Relaxed point defects in ZnAsCaSr2GaO4 (P4/nmm)

Each is one defect in a periodic cell, named by the atoms that it adds and removes. Nearby atoms may have rearranged, and its site needn't be the most stable one. Unless it was free, the lattice is the bulk crystal's, which may come from another functional.

As in place of one Sr atom (As11Ca10Ga10O40Sr19Zn10, charge -1), loosely relaxed in r2SCAN:
100
Lattice="7.6882 -3.8441 0 3.8441 7.6882 0 0 0 20.947" pbc="T T T"
As 0.972 0.97 1.581
As 4.826 0.97 1.592
As 8.66 0.969 1.578
As 4.823 4.818 1.579
As 8.654 4.818 1.582
Ca 10.607 2.904 3.142
Ca 2.927 -0.937 3.187
Ca 6.753 -0.92 3.197
Ca 2.921 2.928 3.176
Ca 6.766 2.911 3.18
O 6.769 -2.865 4.528
O 2.92 1 4.529
O 4.844 -0.926 4.628
O 8.682 -0.908 4.571
O 6.757 1.006 4.62
O 4.845 2.932 4.574
O 8.696 2.908 4.571
O 2.928 4.847 4.601
O 6.786 4.83 4.607
O 4.843 6.753 4.558
Ga 1.006 1.009 4.92
Ga 4.858 4.839 4.949
Ga 4.828 1.006 4.957
Ga 8.689 0.997 4.958
Ga 8.706 4.84 4.956
Sr 10.676 2.945 6.586
Sr 2.915 -0.877 6.748
Sr 2.877 2.918 6.738
Sr 6.77 2.912 6.672
Sr 6.793 -0.945 6.793
O 0.989 0.991 6.788
O 8.717 1.023 6.841
O 4.761 1.068 6.826
O 8.797 4.766 6.832
O 4.873 4.89 6.834
O 3.367 -1.163 9.158
O 6.635 -0.35 9.168
Sr 4.686 1.004 9.236
O 6.873 3.026 9.186
O 3.102 3.239 9.189
Sr 8.639 0.952 9.252
Sr 8.758 4.766 9.263
Sr 4.951 4.906 9.257
O 10.737 2.923 9.357
As 0.478 0.508 9.745
Sr 6.692 -1.039 11.531
Sr 2.83 -0.96 11.568
Sr 2.918 2.929 11.606
O 0.708 0.703 11.715
Sr 6.677 2.859 11.656
O 8.626 0.886 11.8
O 4.656 0.998 11.779
Sr 10.396 2.715 11.816
O 4.787 4.736 11.804
O 8.642 4.68 11.809
O 2.829 -0.969 14.071
O 6.704 -1.007 14.061
O 2.825 2.842 14.076
O 6.712 2.84 14.1
O 10.535 2.834 14.151
Sr 0.898 0.906 14.309
Sr 4.762 0.928 14.255
Sr 8.586 0.887 14.314
Sr 4.795 4.773 14.305
Sr 8.604 4.786 14.283
Ga 2.851 -0.984 15.97
Ga 6.688 -0.993 15.964
Ga 6.7 2.847 15.99
Ga 10.529 2.843 16.031
Ga 2.852 2.851 15.972
O 6.696 -2.909 16.324
O 4.77 -0.988 16.31
O 8.614 -0.998 16.316
O 2.848 0.934 16.319
O 6.7 0.921 16.325
O 4.777 2.852 16.318
O 2.852 4.762 16.349
O 6.694 4.781 16.311
O 4.775 6.703 16.339
O 8.613 2.851 16.368
Ca 0.936 0.941 17.783
Ca 4.778 0.934 17.763
Ca 8.618 0.921 17.789
Ca 4.783 4.776 17.78
Ca 8.616 4.787 17.774
As 2.873 -0.962 19.309
As 6.71 -0.977 19.311
As 2.882 2.867 19.318
As 6.713 2.872 19.309
As 10.558 2.87 19.311
Zn 6.732 -2.886 20.935
Zn 4.802 -0.954 20.936
Zn 8.646 -0.961 20.929
Zn 2.894 0.955 20.944
Zn 6.73 0.953 20.928
Zn 4.808 2.886 20.942
Zn 8.64 2.888 20.929
Zn 2.889 4.798 20.93
Zn 6.731 4.807 20.92
Zn 4.802 6.731 20.928

As in place of one Sr atom (As11Ca10Ga10O40Sr19Zn10, charge -3), loosely relaxed in r2SCAN:
100
Lattice="7.6882 -3.8441 0 3.8441 7.6882 0 0 0 20.947" pbc="T T T"
As 0.962 0.96 1.575
As 4.832 0.971 1.556
As 8.662 0.986 1.559
As 4.813 4.821 1.56
As 8.658 4.809 1.57
Ca 2.954 2.941 3.147
Ca 2.899 -0.963 3.191
Ca 6.686 -0.957 3.192
Ca 6.729 2.877 3.188
Ca 10.575 2.893 3.213
O 8.666 -0.908 4.337
O 2.936 0.997 4.381
O 6.694 0.969 4.549
O 6.744 4.792 4.514
O 6.73 -2.883 4.58
O 4.796 -0.967 4.58
O 4.829 2.909 4.588
O 8.646 2.865 4.569
O 2.909 4.831 4.611
O 4.826 6.755 4.575
Ga 1.019 1.036 4.839
Ga 8.618 0.925 4.923
Ga 4.789 0.945 4.975
Ga 4.851 4.827 4.964
Ga 8.63 4.828 4.981
O 1.181 1.227 6.645
Sr 10.521 2.834 6.64
Sr 2.921 2.93 6.746
Sr 6.725 2.857 6.706
O 8.613 0.899 6.795
O 4.719 1.022 6.834
O 8.656 4.712 6.837
O 4.872 4.832 6.833
Sr 6.811 -1.179 6.943
Sr 2.697 -0.778 6.96
O 6.597 -0.524 9.24
As 0.045 0.041 9.219
O 10.194 2.511 9.19
O 6.69 2.963 9.192
O 3.073 3.112 9.197
O 3.314 -1.092 9.257
Sr 8.624 0.785 9.267
Sr 4.75 0.988 9.303
Sr 8.625 4.722 9.297
Sr 4.834 4.803 9.283
Sr 6.886 -1.288 11.538
Sr 2.597 -0.719 11.549
Sr 10.478 2.745 11.72
Sr 6.727 2.82 11.669
Sr 2.872 2.879 11.675
O 8.635 0.94 11.813
O 4.713 1.139 11.808
O 8.75 4.598 11.827
O 4.837 4.848 11.825
O 1.165 1.199 12.129
O 2.906 -0.97 14.095
O 6.681 -0.965 14.096
O 6.725 2.869 14.12
Sr 4.788 0.945 14.201
O 10.575 2.84 14.154
O 2.952 2.983 14.161
Sr 8.64 4.805 14.226
Sr 8.632 0.913 14.262
Sr 4.827 4.814 14.264
Sr 0.98 0.982 14.401
Ga 2.9 -0.962 15.977
Ga 6.707 -0.961 15.978
Ga 2.917 2.911 16.024
Ga 6.73 2.876 15.997
Ga 10.569 2.871 16.025
O 8.649 -0.957 16.335
O 2.895 0.974 16.343
O 6.737 4.806 16.337
O 6.727 -2.884 16.361
O 4.802 -0.961 16.382
O 6.729 0.952 16.351
O 4.828 2.893 16.408
O 8.645 2.872 16.368
O 2.894 4.814 16.44
O 4.824 6.734 16.37
Ca 0.972 0.971 17.774
Ca 4.812 0.961 17.761
Ca 8.641 0.953 17.772
Ca 4.833 4.821 17.782
Ca 8.65 4.803 17.757
As 2.897 -0.95 19.313
As 6.743 -0.963 19.305
As 2.885 2.88 19.314
As 6.739 2.898 19.299
As 10.581 2.897 19.296
Zn 6.737 -2.881 20.923
Zn 4.824 -0.955 20.92
Zn 8.654 -0.954 20.944
Zn 2.895 0.967 20.94
Zn 6.743 0.971 20.901
Zn 4.819 2.892 20.911
Zn 8.661 2.895 20.914
Zn 2.892 4.818 20.903
Zn 6.739 4.816 20.925
Zn 4.813 6.742 20.914

As in place of one Ca atom (As11Ca9Ga10O40Sr20Zn10, charge +1), loosely relaxed in r2SCAN:
100
Lattice="7.6882 -3.8441 0 3.8441 7.6882 0 0 0 20.947" pbc="T T T"
Zn 6.707 -2.862 0.011
Zn 4.803 6.735 0.034
Zn 8.603 2.919 0.053
As 8.689 0.971 1.535
As 0.955 0.988 1.582
As 4.808 0.973 1.602
As 4.827 4.812 1.595
As 8.641 4.829 1.592
Ca 6.725 -0.958 3.157
Ca 2.88 -0.948 3.158
Ca 2.89 2.892 3.159
Ca 6.73 2.887 3.156
Ca 10.577 2.891 3.157
O 6.727 -2.877 4.578
O 4.805 -0.957 4.581
O 8.649 -0.953 4.569
O 2.883 0.969 4.578
O 6.73 0.964 4.569
O 4.809 2.889 4.585
O 8.651 2.886 4.574
O 2.885 4.814 4.578
O 6.728 4.811 4.576
O 4.806 6.735 4.584
Ga 0.962 0.97 4.923
Ga 4.806 0.965 4.923
Ga 8.65 0.967 4.926
Ga 4.807 4.812 4.927
Ga 8.648 4.807 4.924
Sr 2.883 -0.96 6.622
Sr 6.723 -0.963 6.629
Sr 2.884 2.887 6.616
Sr 6.728 2.886 6.625
Sr 10.567 2.891 6.629
O 0.963 0.97 6.815
O 4.807 0.964 6.816
O 8.647 0.963 6.818
O 4.803 4.812 6.819
O 8.647 4.806 6.815
O 2.878 -0.963 9.184
O 6.727 -0.963 9.196
Sr 4.802 0.948 9.238
Sr 0.952 0.959 9.235
Sr 8.642 0.969 9.238
O 2.879 2.885 9.17
O 6.712 2.882 9.183
O 10.571 2.877 9.197
Sr 4.801 4.809 9.233
Sr 8.648 4.797 9.23
Sr 2.863 -0.966 11.698
Sr 6.712 -0.977 11.709
Sr 2.876 2.877 11.681
Sr 6.73 2.87 11.689
Sr 10.573 2.89 11.703
O 4.798 0.945 11.775
O 0.969 0.961 11.775
O 8.633 0.951 11.779
O 4.782 4.795 11.761
O 8.633 4.795 11.766
O 2.802 -1.03 14.149
O 2.918 2.906 14.108
O 6.702 2.899 14.127
O 6.698 -1.059 14.152
O 10.618 2.953 14.159
Sr 8.628 0.934 14.295
Sr 0.997 0.98 14.321
Sr 4.813 0.96 14.309
Sr 4.79 4.764 14.284
Sr 8.602 4.808 14.269
Ga 2.921 -0.964 16.037
Ga 6.754 -0.949 16.042
Ga 2.873 2.843 16.018
Ga 10.495 2.827 16.007
Ga 6.696 2.899 16.021
O 8.658 -0.891 16.218
O 2.987 0.922 16.204
O 6.709 0.972 16.337
O 8.625 2.945 16.346
O 2.915 4.818 16.349
O 4.853 -1.071 16.353
O 4.792 2.883 16.385
O 6.639 4.835 16.385
O 6.855 -2.931 16.601
O 4.767 6.844 16.597
As 0.585 0.541 17.842
Ca 4.78 0.95 17.784
Ca 8.64 0.907 17.773
Ca 4.791 4.733 17.856
Ca 8.567 4.815 17.86
As 6.701 -0.978 19.317
As 2.852 -0.91 19.324
As 2.892 2.881 19.306
As 6.77 2.852 19.33
As 10.579 2.923 19.253
Zn 8.647 -0.969 20.87
Zn 4.787 -0.933 20.938
Zn 6.722 0.929 20.943
Zn 2.884 0.99 20.937
Zn 4.828 2.879 20.933
Zn 2.943 4.752 20.939
Zn 6.723 4.831 20.903

As in place of one Ca atom (As11Ca9Ga10O40Sr20Zn10, charge -1), loosely relaxed in r2SCAN:
100
Lattice="7.6882 -3.8441 0 3.8441 7.6882 0 0 0 20.947" pbc="T T T"
Zn 6.733 0.924 0.005
Zn 2.936 0.952 0.049
Zn 2.882 4.822 0.01
Zn 6.733 -2.908 0.053
Zn 4.828 2.834 0.145
Zn 6.743 4.794 0.055
Zn 4.827 -1.058 0.192
Zn 8.685 -1.06 0.193
As 8.647 0.924 1.612
As 4.797 4.788 1.649
As 0.984 0.864 1.721
As 4.847 0.905 1.704
As 8.656 4.693 1.714
Ca 2.895 -1.018 3.178
Ca 6.744 -1.019 3.171
Ca 2.891 2.834 3.166
Ca 6.727 2.837 3.168
Ca 10.586 2.831 3.18
O 6.734 -2.929 4.621
O 4.817 -1.005 4.606
O 8.659 -0.999 4.606
O 2.895 0.915 4.616
O 6.742 0.915 4.605
O 4.812 2.842 4.597
O 8.657 2.835 4.601
O 2.887 4.758 4.594
O 6.731 4.758 4.613
O 4.814 6.679 4.63
Ga 0.97 0.919 4.919
Ga 4.818 0.921 4.921
Ga 8.657 0.919 4.936
Ga 4.809 4.76 4.93
Ga 8.655 4.76 4.923
Sr 2.891 -0.992 6.619
Sr 6.731 -0.997 6.624
Sr 2.888 2.845 6.623
Sr 6.734 2.851 6.627
Sr 10.577 2.855 6.626
O 0.97 0.929 6.818
O 4.819 0.929 6.814
O 8.661 0.926 6.823
O 4.803 4.757 6.822
O 8.653 4.764 6.817
O 2.885 -0.971 9.147
O 6.725 -0.983 9.156
Sr 0.965 0.955 9.233
Sr 4.805 0.95 9.226
Sr 8.651 0.96 9.227
O 2.883 2.87 9.152
O 6.727 2.869 9.157
O 10.583 2.866 9.156
Sr 4.804 4.796 9.233
Sr 8.645 4.795 9.228
Sr 6.728 -0.964 11.693
Sr 2.868 -0.935 11.684
O 0.953 0.976 11.738
O 4.78 0.999 11.701
O 8.626 0.952 11.699
Sr 2.871 2.882 11.687
Sr 6.728 2.891 11.684
Sr 10.573 2.907 11.696
O 4.827 4.839 11.71
O 8.655 4.802 11.705
O 6.618 -0.874 14.05
O 2.931 -0.976 14.059
O 10.51 2.845 14.072
O 6.73 2.924 14.084
O 2.944 3.002 14.051
Sr 4.799 0.996 14.279
Sr 8.639 1.015 14.269
Sr 4.796 4.837 14.293
Sr 8.634 4.844 14.288
Sr 0.944 0.997 14.463
Ga 6.707 -0.934 15.95
Ga 2.869 -0.897 15.962
Ga 2.859 2.935 15.951
Ga 6.716 2.922 15.979
Ga 10.577 2.927 15.976
O 6.61 -2.851 16.141
O 8.621 -0.788 16.059
O 2.964 1.028 16.134
O 4.811 6.678 16.15
O 4.78 -0.92 16.349
O 6.66 1.006 16.339
O 4.807 2.983 16.32
O 6.765 4.841 16.347
O 8.628 2.87 16.36
O 2.876 4.849 16.398
Ca 8.617 0.941 17.698
Ca 4.731 1.023 17.683
Ca 8.674 4.825 17.711
Ca 4.826 4.924 17.705
As 0.905 1.587 18.92
As 6.546 -0.894 19.274
As 3.006 2.956 19.305
As 2.999 -0.95 19.436
As 6.652 2.893 19.389
As 10.551 2.923 19.353
Zn 8.627 2.854 20.92
Zn 4.829 6.716 20.921

As in place of one Ca atom (As11Ca9Ga10O40Sr20Zn10, charge -3), loosely relaxed in r2SCAN:
100
Lattice="7.6882 -3.8441 0 3.8441 7.6882 0 0 0 20.947" pbc="T T T"
Zn 2.845 0.961 0.03
Zn 4.743 -0.953 0.137
Zn 6.664 0.921 0.069
Zn 4.809 2.873 0.06
Zn 6.733 4.83 0.101
Zn 6.653 -2.856 0.23
Zn 2.95 4.641 0.21
Zn 4.794 6.706 0.212
Zn 8.472 2.938 0.266
As 8.64 0.933 1.702
As 0.975 1.006 1.745
As 4.766 1.003 1.75
As 4.866 4.763 1.806
As 8.605 4.844 1.872
Ca 10.575 2.888 3.147
Ca 2.874 -0.937 3.17
Ca 6.721 -0.944 3.153
Ca 2.884 2.887 3.174
Ca 6.727 2.877 3.184
O 6.734 -2.872 4.628
O 8.648 -0.949 4.645
O 6.729 0.967 4.632
O 8.655 2.881 4.643
O 2.884 4.812 4.623
O 4.802 6.738 4.635
O 4.805 -0.943 4.657
O 2.879 0.972 4.653
O 4.804 2.889 4.666
O 6.724 4.812 4.679
Ga 0.959 0.973 4.917
Ga 4.805 0.971 4.919
Ga 8.652 0.967 4.918
Ga 4.804 4.814 4.913
Ga 8.652 4.813 4.898
Sr 2.888 -0.956 6.597
Sr 6.725 -0.957 6.595
Sr 2.886 2.889 6.604
Sr 6.733 2.895 6.599
Sr 10.574 2.892 6.591
O 0.958 0.97 6.823
O 4.813 0.973 6.822
O 8.653 0.968 6.819
O 4.789 4.821 6.821
O 8.667 4.806 6.812
O 2.9 -0.956 9.135
O 6.734 -0.95 9.142
O 2.879 2.899 9.146
O 6.731 2.899 9.144
O 10.592 2.887 9.137
Sr 0.958 0.95 9.213
Sr 4.805 0.965 9.199
Sr 8.662 0.973 9.202
Sr 4.812 4.808 9.208
Sr 8.669 4.787 9.207
O 4.806 1.047 11.64
O 8.657 0.955 11.646
Sr 6.742 -0.956 11.694
Sr 2.902 -0.95 11.669
O 0.982 0.976 11.696
Sr 6.742 2.844 11.683
Sr 2.881 2.879 11.686
Sr 10.57 2.874 11.705
O 4.848 4.826 11.671
O 8.684 4.776 11.656
O 3.235 -0.964 13.97
O 6.71 -0.597 13.978
O 10.443 2.664 14.037
O 2.939 2.92 14.059
O 6.707 2.901 14.091
Sr 8.594 4.731 14.228
Sr 4.844 1.01 14.279
Sr 8.671 0.989 14.346
Sr 4.755 4.739 14.265
Sr 1.063 1 14.36
O 6.67 -2.798 15.558
O 4.949 6.625 15.677
Ga 2.969 -0.949 15.864
Ga 6.736 -0.944 15.861
Ga 2.874 2.87 15.999
Ga 6.728 2.893 16.021
Ga 10.647 2.954 15.991
O 3.037 0.967 16.146
O 8.637 -0.866 16.153
O 4.856 -0.98 16.436
O 6.69 0.975 16.416
O 4.832 2.935 16.382
O 8.616 2.86 16.356
O 2.9 4.761 16.383
O 6.784 4.827 16.358
Ca 8.655 0.902 17.731
Ca 8.71 4.789 17.743
Ca 4.824 4.95 17.682
Ca 4.755 0.954 17.763
As 7.703 -3.769 18.047
As 2.883 2.864 19.414
As 2.822 -0.982 19.493
As 6.64 -1 19.494
As 6.716 2.894 19.451
As 10.42 2.779 19.778
Zn 8.616 -0.994 20.912

As in place of one Ca atom (As11Ca9Ga10O40Sr20Zn10, charge -5), loosely relaxed in r2SCAN:
100
Lattice="7.6882 -3.8441 0 3.8441 7.6882 0 0 0 20.947" pbc="T T T"
Zn 2.792 0.999 0.038
Zn 6.658 -2.845 0.134
Zn 4.76 -0.929 0.147
Zn 4.746 2.931 0.124
Zn 6.732 4.826 0.09
Zn 4.713 6.723 0.056
Zn 8.608 -0.916 0.151
Zn 8.698 2.784 0.158
Zn 2.791 4.892 0.206
Zn 6.659 0.968 0.294
As 0.922 0.933 1.751
As 4.662 0.988 1.815
As 4.801 4.812 1.787
As 8.594 4.774 1.796
As 8.557 0.894 1.994
Ca 10.525 2.855 3.112
Ca 2.833 -0.981 3.161
Ca 6.656 -1.007 3.169
Ca 2.824 2.869 3.179
Ca 6.668 2.855 3.173
O 6.687 -2.917 4.657
O 4.756 -0.99 4.677
O 8.604 -1.02 4.73
O 2.835 0.93 4.681
O 6.654 0.93 4.698
O 4.758 2.862 4.692
O 8.596 2.87 4.692
O 2.855 4.783 4.665
O 6.687 4.783 4.673
O 4.764 6.706 4.659
Ga 0.916 0.922 4.944
Ga 4.749 0.938 4.924
Ga 8.598 0.926 4.853
Ga 4.77 4.785 4.916
Ga 8.61 4.779 4.916
Sr 2.856 -0.988 6.601
Sr 6.701 -0.979 6.593
Sr 6.702 2.847 6.593
Sr 10.526 2.845 6.581
Sr 2.847 2.871 6.597
O 4.751 0.932 6.84
O 8.616 0.939 6.804
O 4.775 4.795 6.833
O 8.622 4.788 6.836
O 0.919 0.902 6.856
O 2.894 -0.981 9.136
O 2.87 2.886 9.145
O 6.729 2.854 9.149
O 6.721 -0.992 9.163
Sr 4.825 0.937 9.214
Sr 8.649 0.934 9.21
Sr 0.95 0.959 9.231
O 10.575 2.865 9.153
Sr 4.803 4.791 9.215
Sr 8.664 4.763 9.223
O 8.663 0.947 11.631
O 4.804 1.016 11.635
O 4.904 4.8 11.647
Sr 2.931 -0.964 11.655
O 1.065 0.971 11.695
Sr 6.723 2.788 11.7
Sr 2.934 2.928 11.699
O 8.655 4.753 11.672
Sr 6.783 -1.021 11.8
Sr 10.582 2.898 11.759
O 3.195 -0.933 13.976
O 6.752 -0.438 14.014
O 10.574 2.39 13.981
O 3.114 2.881 14.058
O 6.685 2.912 14.107
Sr 1.365 0.968 14.323
Sr 4.797 4.743 14.278
Sr 8.444 4.741 14.252
Sr 4.924 1 14.365
Sr 8.667 1.023 14.394
O 6.802 -2.868 14.768
Ga 6.852 -1.231 15.84
Ga 10.716 3.118 15.829
O 5.009 6.585 15.773
Ga 3.016 -0.943 15.923
O 8.77 -0.824 15.97
Ga 2.969 2.907 16.017
Ga 6.75 2.899 16.062
O 3.156 0.964 16.195
O 8.676 2.961 16.267
O 4.908 -1.08 16.35
O 2.937 4.811 16.438
O 6.77 4.817 16.41
O 6.748 1.031 16.463
O 4.859 2.972 16.491
As 7.573 -3.02 17.641
Ca 8.698 0.922 17.705
Ca 4.789 5.064 17.688
Ca 4.867 0.931 17.782
Ca 8.584 4.8 17.88
As 10.543 3.039 19.415
As 2.861 -0.931 19.478
As 2.844 2.969 19.521
As 6.696 -0.856 19.585
As 6.721 2.848 19.569

As in place of one Ca atom (As11Ca9Ga10O40Sr20Zn10, charge -2, atomic moments summing to 0.6 μB), loosely relaxed in r2SCAN:
100
Lattice="7.6882 -3.8441 0 3.8441 7.6882 0 0 0 20.947" pbc="T T T"
Zn 6.691 0.897 0.01
Zn 4.826 2.843 0.032
Zn 4.767 -1.002 0.064
Zn 6.734 4.798 0.069
Zn 6.691 -2.898 0.198
Zn 8.5 2.904 0.222
Zn 2.969 4.606 0.246
Zn 4.81 6.669 0.209
As 4.793 0.947 1.675
As 8.637 0.906 1.661
As 0.99 0.978 1.707
As 4.884 4.731 1.792
As 8.626 4.811 1.798
Ca 10.586 2.868 3.148
Ca 2.891 -0.962 3.166
Ca 6.733 -0.968 3.157
Ca 2.898 2.859 3.171
Ca 6.74 2.852 3.18
O 6.739 -2.892 4.61
O 4.815 -0.965 4.633
O 8.659 -0.968 4.624
O 6.738 0.946 4.621
O 2.891 0.951 4.626
O 4.815 2.865 4.641
O 8.665 2.866 4.617
O 2.892 4.792 4.602
O 4.812 6.72 4.619
O 6.738 4.792 4.655
Ga 4.813 0.95 4.927
Ga 0.968 0.955 4.919
Ga 8.662 0.95 4.921
Ga 4.814 4.794 4.911
Ga 8.662 4.794 4.913
Sr 2.891 -0.97 6.603
Sr 6.735 -0.967 6.608
Sr 2.892 2.88 6.611
Sr 6.738 2.882 6.61
Sr 10.582 2.878 6.603
O 0.968 0.957 6.82
O 4.815 0.955 6.822
O 8.663 0.957 6.816
O 4.799 4.802 6.815
O 8.674 4.791 6.815
O 2.891 -0.948 9.137
O 6.733 -0.947 9.143
O 2.885 2.897 9.146
O 6.735 2.895 9.149
O 10.593 2.892 9.149
Sr 0.958 0.97 9.226
Sr 4.806 0.97 9.215
Sr 8.666 0.973 9.215
Sr 4.81 4.811 9.22
Sr 8.66 4.802 9.22
Sr 2.888 -0.931 11.67
Sr 6.746 -0.938 11.687
O 0.969 0.989 11.727
O 8.651 0.984 11.673
O 4.782 1.059 11.671
Sr 2.87 2.906 11.69
Sr 6.728 2.875 11.688
Sr 10.571 2.888 11.713
O 4.842 4.847 11.694
O 8.682 4.802 11.68
O 3.103 -0.953 14.007
O 6.671 -0.609 13.993
O 10.487 2.73 14.07
O 6.714 2.916 14.101
O 2.933 2.98 14.073
Sr 8.586 4.787 14.229
Sr 4.81 1.039 14.281
Sr 8.669 1.015 14.323
Sr 4.77 4.808 14.291
Sr 1.02 1.007 14.408
O 6.619 -2.76 15.679
Ga 2.944 -0.914 15.908
Ga 6.714 -0.892 15.875
O 4.911 6.644 15.893
Ga 2.86 2.912 15.999
Ga 6.724 2.907 16.015
Ga 10.607 2.985 16.018
O 8.624 -0.837 16.152
O 2.998 1.007 16.152
O 6.777 4.832 16.347
O 4.818 -0.933 16.432
O 6.674 1.004 16.421
O 8.626 2.874 16.377
O 4.817 2.96 16.381
O 2.892 4.817 16.426
Ca 8.636 0.908 17.743
Ca 8.672 4.816 17.707
Ca 4.825 4.904 17.699
Ca 4.732 0.986 17.76
As 7.751 -3.639 18.113
As 6.669 -1.048 19.413
As 2.886 2.875 19.4
As 6.734 2.871 19.413
As 2.828 -1.008 19.455
As 10.454 2.71 19.718
Zn 8.621 -1.02 20.887
Zn 2.857 0.94 20.939

As in place of one Zn atom (As11Ca10Ga10O40Sr20Zn9, charge +1), relaxed in r2SCAN:
100
Lattice="7.6882 -3.8441 0 3.8441 7.6882 0 0 0 20.947" pbc="T T T"
Zn 4.871 -1.004 0.009
Zn 8.584 -0.917 0.008
As 2.882 0.961 0
Zn 2.861 4.798 0.066
Zn 6.752 4.815 0.065
As 0.898 0.956 1.636
As 4.87 0.966 1.638
As 8.612 0.966 1.617
As 4.808 4.807 1.642
As 8.688 4.801 1.617
Ca 2.888 -0.971 3.197
Ca 6.728 -0.96 3.207
Ca 2.879 2.894 3.197
Ca 6.741 2.895 3.193
Ca 10.559 2.872 3.193
O 6.727 -2.886 4.61
O 4.807 -0.958 4.603
O 8.648 -0.963 4.602
O 2.883 0.962 4.584
O 6.728 0.966 4.61
O 4.806 2.886 4.595
O 8.65 2.883 4.608
O 2.881 4.805 4.605
O 6.731 4.806 4.605
O 4.806 6.725 4.595
Ga 0.963 0.957 4.954
Ga 4.804 0.966 4.955
Ga 8.648 0.96 4.96
Ga 4.806 4.806 4.953
Ga 8.651 4.807 4.96
Sr 2.884 -0.959 6.655
Sr 6.727 -0.96 6.656
Sr 2.882 2.882 6.655
Sr 6.726 2.884 6.653
Sr 10.573 2.882 6.653
O 0.968 0.959 6.838
O 4.798 0.965 6.838
O 8.65 0.96 6.843
O 4.806 4.806 6.838
O 8.649 4.807 6.843
O 2.884 -0.96 9.183
O 6.727 -0.961 9.181
O 2.885 2.884 9.183
O 6.728 2.883 9.18
O 10.57 2.885 9.18
Sr 0.963 0.96 9.253
Sr 4.805 0.964 9.253
Sr 8.65 0.96 9.255
Sr 4.806 4.807 9.252
Sr 8.647 4.807 9.256
Sr 2.884 -0.961 11.692
Sr 6.728 -0.959 11.691
Sr 2.882 2.883 11.692
Sr 6.724 2.884 11.689
Sr 10.574 2.884 11.689
O 0.961 0.962 11.763
O 4.805 0.961 11.763
O 8.65 0.963 11.765
O 4.804 4.806 11.762
O 8.65 4.806 11.765
O 2.887 -0.954 14.107
O 6.727 -0.961 14.105
O 2.879 2.878 14.107
O 6.725 2.884 14.101
O 10.574 2.884 14.101
Sr 0.963 0.961 14.288
Sr 4.803 0.964 14.289
Sr 8.649 0.962 14.291
Sr 4.805 4.806 14.288
Sr 8.649 4.805 14.29
Ga 2.888 -0.96 15.991
Ga 6.727 -0.96 15.989
Ga 2.878 2.883 15.99
Ga 6.725 2.887 15.984
Ga 10.573 2.881 15.985
O 6.728 -2.885 16.338
O 6.726 0.965 16.337
O 4.802 2.886 16.345
O 8.649 2.884 16.337
O 2.879 4.806 16.335
O 6.731 4.806 16.335
O 4.807 6.726 16.345
O 4.808 -0.96 16.352
O 8.646 -0.961 16.352
O 2.883 0.962 16.355
Ca 0.952 0.956 17.748
Ca 4.813 0.968 17.748
Ca 8.636 0.975 17.749
Ca 4.805 4.806 17.744
Ca 8.662 4.793 17.749
As 2.891 -1.014 19.314
As 6.728 -0.96 19.318
As 10.566 2.847 19.324
As 2.875 2.937 19.315
As 6.732 2.922 19.324
Zn 6.74 -2.908 20.884
Zn 6.715 0.988 20.884
Zn 4.852 2.944 20.942
Zn 8.65 2.884 20.943
Zn 4.757 6.668 20.941

Sr in place of one O atom (As10Ca10Ga10O39Sr21Zn10, charge +2), loosely relaxed in r2SCAN:
100
Lattice="7.6882 -3.8441 0 3.8441 7.6882 0 0 0 20.947" pbc="T T T"
Zn 6.744 0.96 0.002
Zn 4.816 2.882 0.003
Zn 8.673 2.893 0.003
Zn 2.895 4.802 -0.001
Zn 6.741 4.815 0.002
As 0.95 0.95 1.579
As 4.81 0.95 1.609
As 8.665 0.957 1.615
As 4.821 4.814 1.608
As 8.688 4.816 1.61
Ca 6.739 -0.99 3.032
Ca 6.759 2.912 3.023
Ca 10.63 2.904 3.029
Ca 2.866 -0.925 3.1
Ca 2.84 2.822 3.056
O 8.601 -0.991 4.536
O 6.722 1.008 4.461
O 4.821 2.895 4.492
O 8.709 2.895 4.518
O 2.902 4.752 4.469
O 6.774 4.813 4.549
O 4.847 -0.966 4.585
O 2.873 0.959 4.59
O 4.787 6.729 4.581
Ga 8.656 0.944 4.681
Ga 4.771 0.993 4.772
Ga 4.865 4.793 4.762
Ga 8.662 4.797 4.944
O 6.716 -2.89 5.061
Ga 0.985 0.965 5.291
Sr 6.742 -0.562 6.307
Sr 10.553 2.489 6.296
Sr 2.949 -1.017 6.524
Sr 3.005 2.908 6.482
Sr 6.709 2.906 6.498
O 4.837 1.017 6.724
O 8.657 0.963 6.664
O 4.806 4.755 6.717
O 8.44 4.781 6.916
Sr 6.712 -2.893 7.937
O 6.833 -0.897 9.096
O 10.547 2.802 9.101
O 2.866 -0.933 9.189
Sr 4.952 0.963 9.199
Sr 8.652 0.964 9.181
O 6.659 2.806 9.172
O 2.965 2.924 9.154
Sr 4.65 4.822 9.199
Sr 8.019 4.744 9.418
Sr 1.529 1.042 9.465
Sr 6.749 -1 11.718
O 4.812 0.944 11.731
O 8.679 0.969 11.719
Sr 10.545 2.935 11.717
O 4.845 4.804 11.723
Sr 2.897 -0.958 11.84
O 1.005 0.97 11.764
Sr 6.664 2.765 11.782
Sr 2.971 3.005 11.789
O 8.656 4.813 11.751
O 6.741 -0.96 14.124
O 2.916 2.888 14.148
O 6.729 2.879 14.145
O 10.589 2.885 14.124
O 2.896 -0.96 14.175
Sr 4.811 0.947 14.402
Sr 0.98 0.971 14.385
Sr 8.664 0.961 14.379
Sr 4.829 4.823 14.4
Sr 8.662 4.799 14.386
Ga 6.744 -0.96 16.035
Ga 2.903 2.885 16.048
Ga 6.74 2.882 16.045
Ga 10.586 2.884 16.035
Ga 2.898 -0.96 16.076
O 6.743 -2.882 16.357
O 4.824 -0.96 16.372
O 8.666 -0.961 16.358
O 2.9 0.965 16.378
O 6.742 0.961 16.358
O 4.822 2.884 16.384
O 8.664 2.884 16.356
O 2.9 4.807 16.355
O 6.742 4.802 16.374
O 4.817 6.728 16.377
Ca 0.972 0.964 17.817
Ca 4.825 0.963 17.824
Ca 8.664 0.961 17.808
Ca 4.818 4.804 17.823
Ca 8.669 4.803 17.814
As 2.905 -0.967 19.34
As 6.743 -0.945 19.333
As 10.576 2.866 19.331
As 2.898 2.885 19.353
As 6.746 2.884 19.367
Zn 6.739 -2.884 20.892
Zn 4.825 -0.963 20.937
Zn 8.657 -0.97 20.934
Zn 2.896 0.951 20.934
Zn 4.815 6.726 20.917
